Relaxed crystal structures

RbZr2(AsO4)3 (R-3c), relaxed in r2SCAN:
{"group": "R-3c", "cell": {"a": 9.043, "c": 25.168}, "sites": [["Rb", "6b", 0, 0, 0], ["Zr", "12c", 0, 0, 0.1492], ["As", "18e", 0.2809, 0, 0.25], ["O", "36f", 0.0301, 0.1952, 0.9014], ["O", "36f", 0.0579, 0.2092, 0.197]]}

CsZr2(PO4)3 (R-3c), relaxed in r2SCAN:
{"group": "R-3c", "cell": {"a": 8.619, "c": 25.094}, "sites": [["Cs", "6b", 0, 0, 0], ["Zr", "12c", 0, 0, 0.1531], ["P", "18e", 0.2822, 0, 0.25], ["O", "36f", 0.0262, 0.2051, 0.8965], ["O", "36f", 0.0674, 0.2177, 0.2032]]}

CsZr2Sb3O12 (R-3c), relaxed in r2SCAN:
{"group": "R-3c", "cell": {"a": 9.246, "c": 26.916}, "sites": [["Cs", "6b", 0, 0, 0], ["Zr", "12c", 0, 0, 0.1478], ["Sb", "18e", 0.2625, 0, 0.25], ["O", "36f", 0.0422, 0.1982, 0.8965], ["O", "36f", 0.0906, 0.2071, 0.1963]]}

CsHf2Sb3O12 (R-3c), relaxed in r2SCAN:
{"group": "R-3c", "cell": {"a": 9.208, "c": 26.753}, "sites": [["Cs", "6b", 0, 0, 0], ["Hf", "12c", 0, 0, 0.1479], ["Sb", "18e", 0.2629, 0, 0.25], ["O", "36f", 0.0431, 0.1975, 0.8967], ["O", "36f", 0.0903, 0.2069, 0.1959]]}

RbHf2(AsO4)3 (R-3c), relaxed in r2SCAN:
{"group": "R-3c", "cell": {"a": 8.99, "c": 25.062}, "sites": [["Rb", "6b", 0, 0, 0], ["Hf", "12c", 0, 0, 0.1493], ["As", "18e", 0.2805, 0, 0.25], ["O", "36f", 0.0304, 0.1948, 0.901], ["O", "36f", 0.0599, 0.2097, 0.1969]]}

CsZr2(AsO4)3 (R-3c), relaxed in r2SCAN:
{"group": "R-3c", "cell": {"a": 8.919, "c": 25.866}, "sites": [["Cs", "6b", 0, 0, 0], ["Zr", "12c", 0, 0, 0.1513], ["As", "18e", 0.2765, 0, 0.25], ["O", "36f", 0.0313, 0.1998, 0.8966], ["O", "36f", 0.0738, 0.2134, 0.1997]]}

CsHf2Sb3O12 (R-3c), relaxed in PBE0:
{"group": "R-3c", "cell": {"a": 9.355, "c": 26.414}, "sites": [["Cs", "6b", 0, 0, 0], ["Hf", "12c", 0, 0, 0.1478], ["Sb", "18e", 0.2711, 0, 0.25], ["O", "36f", 0.0379, 0.1927, 0.8987], ["O", "36f", 0.0736, 0.2038, 0.1946]]}
